Relaxed structures: GaAs0.625Sb0.375/AlAs on GaAs0.835P0.165(110)

Each layer is strained to the substrate's lattice, and an alloy is one quasirandom cell.

Bulk GaAs0.625Sb0.375, strained in its (110) plane (10 As, 16 Ga and 6 Sb atoms), relaxed in r2SCAN+rVV10:
32
Lattice="7.9408 0 0 0 11.23 0 0 0 8.4312" pbc="T T T"
Ga 0.084 0.133 1.054
Ga 3.868 0.082 1.053
As 1.955 4.124 1.053
As 5.996 4.137 1.055
Ga 3.97 5.431 1.054
Ga 0.017 5.585 1.053
Sb 5.977 9.839 1.055
As 1.944 9.868 1.054
Ga 1.897 8.484 3.046
As 0.025 1.431 3.131
As 3.939 1.43 3.129
Ga 5.965 2.768 3.058
As 0.052 6.936 3.13
Sb 3.942 6.946 3.127
Ga 1.967 2.85 3.155
Ga 6.066 8.365 3.165
Ga 0.006 0.237 5.27
Ga 3.964 0.184 5.269
As 1.935 4.121 5.268
Sb 5.976 4.141 5.27
Ga 3.844 5.542 5.27
Ga 0.099 5.685 5.268
Sb 1.955 9.841 5.27
Sb 5.988 9.849 5.271
As 0.025 1.432 7.409
As 3.94 1.431 7.408
Ga 1.968 2.85 7.382
As 0.052 6.936 7.408
Sb 3.943 6.946 7.412
Ga 6.066 8.364 7.378
Ga 5.966 2.769 7.482
Ga 1.898 8.484 7.493

A superlattice of the two layers (32 Al, 52 As, 32 Ga and 12 Sb atoms), relaxed in r2SCAN:
128
Lattice="7.9408 0 0 0 11.23 0 0 0 32.9747" pbc="T T T"
Ga 3.969 5.537 0.931
As 1.971 4.168 1.043
As 5.974 4.173 1.006
As 1.961 9.85 1.009
Sb 5.966 9.825 1.046
Ga 0.08 0.117 1.055
Ga 3.876 0.085 1.117
Ga 0.006 5.604 1.08
Ga 5.957 2.798 3.022
Ga 1.898 8.506 3.028
As 0.03 1.464 3.101
Ga 1.978 2.893 3.148
As 0.057 6.952 3.147
Sb 3.94 6.962 3.081
As 3.936 1.458 3.154
Ga 6.066 8.372 3.166
Ga 0.005 0.271 5.248
Sb 5.979 4.157 5.248
Ga 3.846 5.559 5.232
Sb 1.949 9.867 5.249
Ga 3.964 0.202 5.276
As 1.936 4.14 5.271
Ga 0.1 5.701 5.275
Sb 5.992 9.874 5.265
As 3.942 1.449 7.408
As 0.026 1.452 7.398
Ga 1.972 2.87 7.385
As 0.05 6.962 7.404
Sb 3.944 6.973 7.379
Ga 6.068 8.395 7.378
Ga 5.966 2.788 7.466
Ga 1.897 8.508 7.474
Ga 3.87 0.1 9.478
Ga 0.081 0.15 9.475
As 1.96 4.158 9.477
As 5.992 4.165 9.468
Ga 3.972 5.472 9.469
Ga 0.015 5.608 9.473
As 1.945 9.886 9.472
Sb 5.976 9.852 9.504
As 0.03 1.464 11.543
As 3.938 1.46 11.54
Ga 5.966 2.792 11.471
As 0.053 6.954 11.549
Ga 1.896 8.504 11.467
Ga 1.972 2.888 11.58
Sb 3.94 6.962 11.566
Ga 6.066 8.379 11.622
Ga 3.968 0.196 13.656
Ga 0.004 0.271 13.679
As 1.934 4.143 13.711
Sb 5.98 4.154 13.692
Ga 3.853 5.562 13.723
Ga 0.091 5.711 13.686
Sb 1.948 9.867 13.685
Sb 5.995 9.872 13.726
As 0.015 1.415 15.843
As 3.956 1.412 15.794
Ga 1.979 2.839 15.808
As 0.027 6.978 15.808
Ga 5.96 2.782 15.906
Sb 3.96 6.978 15.867
Ga 1.9 8.491 15.9
Ga 6.056 8.451 15.89
Al 3.966 0 17.816
Al 0.007 5.6 17.847
Al 0.003 0.02 17.868
As 1.967 4.161 17.878
As 5.979 4.168 17.919
As 1.971 9.845 17.914
As 5.969 9.837 17.89
Al 3.968 5.515 18.009
As 3.974 1.37 19.862
As 7.938 1.368 19.909
Al 1.978 2.772 19.889
Al 5.964 2.779 19.919
As 3.973 7.004 19.936
As 7.939 6.995 19.866
Al 1.982 8.411 19.899
Al 5.96 8.419 19.888
As 1.987 4.184 21.893
As 5.954 4.189 21.917
Al 0.001 5.602 21.891
Al 3.969 5.604 21.933
As 1.987 9.796 21.916
As 5.954 9.797 21.907
Al 0 11.204 21.915
Al 3.97 11.215 21.891
As 0.001 1.378 23.92
As 3.969 1.377 23.912
Al 1.984 2.795 23.912
Al 5.956 2.793 23.926
As 0.001 6.986 23.916
As 3.968 6.991 23.939
Al 1.984 8.406 23.929
Al 5.956 8.402 23.915
As 1.983 4.177 25.933
As 5.956 4.179 25.941
Al 0 5.598 25.938
Al 3.969 5.592 25.938
As 1.983 9.803 25.938
As 5.957 9.805 25.915
Al 0 11.218 25.934
Al 3.97 11.218 25.934
Al 1.984 2.78 27.944
As 3.971 6.999 27.932
Al 1.984 8.409 27.949
Al 5.955 8.414 27.92
As 3.972 1.369 27.963
As 7.938 1.369 27.955
Al 5.956 2.789 27.955
As 7.939 6.994 27.956
As 1.987 4.183 29.944
Al 3.961 5.597 29.929
As 5.952 9.801 29.929
As 5.952 4.19 29.961
Al 0.007 5.592 29.971
As 1.987 9.797 29.968
Al 0.003 11.207 29.972
Al 3.966 11.22 29.996
As 3.946 6.975 31.934
Al 5.956 8.336 31.878
As 0.012 1.41 31.957
As 3.957 1.405 32.012
Al 1.98 2.816 31.972
Al 5.961 2.795 31.972
As 0.019 6.969 32.002
Al 1.981 8.419 31.987
